Relaxed surfaces of CsI (Pm-3m)

Miller indices refer to the conventional cell with roughly a = 4.6 Å. A slab's termination, or an adsorbate's site, needn't be the most stable one. Unless it was free, the lattice is the bulk crystal's, which may come from another functional.

A (211) slab (16 Cs and 16 I atoms), relaxed in r2SCAN:
32
Lattice="7.9863 0 0 0 13.0416 0 0 0 31.4391" pbc="T T F"
I 4.56 0 8.142
Cs 0.592 0 8.222
I 1.421 3.23 10.079
Cs 5.406 3.163 10.139
I 1.421 9.811 10.079
Cs 5.406 9.879 10.139
Cs 2.402 6.521 11.901
I 6.419 6.521 11.862
Cs 2.783 0 12.003
I 6.785 0 12.026
I 3.993 3.249 13.85
Cs 0.005 3.257 13.835
Cs 0.005 9.784 13.835
I 3.993 9.792 13.85
I 1.273 6.521 15.661
Cs 5.269 6.521 15.651
I 1.389 0 15.778
Cs 5.379 0 15.788
Cs 2.657 3.263 17.604
I 6.656 3.271 17.589
Cs 2.657 9.778 17.604
I 6.656 9.77 17.589
I 3.864 6.521 19.413
Cs 7.866 6.521 19.437
Cs 0.26 0 19.538
I 4.229 0 19.577
Cs 5.242 3.358 21.3
Cs 5.242 9.683 21.3
I 1.241 3.291 21.36
I 1.241 9.751 21.36
Cs 2.07 6.521 23.217
I 6.088 6.521 23.297

A (211) slab (8 Cs and 8 I atoms), relaxed in r2SCAN:
16
Lattice="6.5208 0 0 0 7.9863 0 0 0 29.5567" pbc="T T F"
I 0 4.27 8.206
Cs 0 0.284 8.291
I 3.26 1.182 10.028
Cs 3.26 5.143 10.062
Cs 0 2.712 11.969
I 0 6.699 11.987
I 3.26 3.95 13.815
Cs 3.26 7.948 13.818
I 0 1.374 15.741
Cs 0 5.362 15.739
Cs 3.26 2.612 17.587
I 3.26 6.612 17.57
Cs 0 0.182 19.494
I 0 4.142 19.529
Cs 3.26 5.04 21.266
I 3.26 1.054 21.351

A (110) slab (5 Cs and 5 I atoms), relaxed in r2SCAN:
10
Lattice="4.6109 0 0 0 6.5208 0 0 0 29.4216" pbc="T T F"
I 2.305 3.26 8.182
Cs 0 0 8.258
I 2.305 0 11.431
Cs 0 3.26 11.408
Cs 0 0 14.711
I 2.305 3.26 14.711
I 2.305 0 17.99
Cs 0 3.26 18.014
Cs 0 0 21.163
I 2.305 3.26 21.24

A (321) slab (13 Cs and 13 I atoms), relaxed in r2SCAN:
26
Lattice="7.9863 0 0 2.6621 9.9607 0 0 0 31.1678" pbc="T T F"
I 9.697 9.213 8.173
Cs 5.722 9.183 8.266
I 6.692 5.692 9.445
Cs 2.688 5.743 9.52
I 3.812 2.136 10.592
Cs 7.775 2.116 10.621
I 4.047 8.523 11.916
Cs 8.04 8.515 11.903
I 1.334 4.977 13.14
Cs 5.333 4.981 13.13
Cs 2.638 1.424 14.321
I 6.627 1.424 14.325
Cs 2.662 7.826 15.584
I 6.655 7.826 15.584
I 4.022 4.268 16.843
Cs 8.01 4.268 16.847
I 1.328 0.715 18.028
Cs 5.316 0.711 18.038
Cs 5.271 7.138 19.265
I 9.264 7.13 19.251
Cs 2.873 3.576 20.547
I 6.837 3.556 20.576
Cs 10.622 9.909 21.647
I 3.956 0 21.723
Cs 7.588 6.47 22.902
I 3.613 6.44 22.995

A (221) slab (20 Cs and 20 I atoms), relaxed in r2SCAN:
40
Lattice="10.3103 0 0 -4.1241 12.3723 0 0 0 31.7497" pbc="T T F"
I 1.045 0.325 8.249
Cs 2.023 3.845 8.992
Cs -0.145 10.513 9.013
I 2.766 7.756 9.593
I 5.199 1.749 9.745
Cs 4.245 11.715 10.302
Cs 6.088 5.48 10.571
I -3.024 9.128 11.239
I -1.025 3.28 11.273
Cs 2.048 0.681 12.023
Cs 0.047 6.897 12.23
I 3.103 4.456 12.815
I 1.046 10.67 12.783
Cs 6.22 2.043 13.527
Cs 4.112 8.274 13.503
I 5.169 12.007 14.276
I 7.179 5.858 14.378
Cs -0.013 3.434 15.105
Cs -2.075 9.618 15.111
I 3.074 1.019 15.834
I 1.05 7.229 15.916
Cs 4.137 4.814 16.644
Cs 2.075 11.002 16.639
I 7.255 2.39 17.372
I 5.142 8.614 17.474
Cs 8.215 6.205 18.222
Cs -4.112 12.347 18.247
I 1.022 3.792 18.934
I -1.046 9.95 18.967
Cs 4.077 1.351 19.52
Cs 2.076 7.568 19.726
I 5.149 4.968 20.476
I 3.024 11.493 20.511
Cs 8.347 2.768 21.179
Cs 6.066 8.905 21.447
I -1.075 6.499 22.004
I 1.358 0.492 22.156
Cs 0.145 10.108 22.737
Cs 2.101 4.403 22.758
I 3.079 7.924 23.5
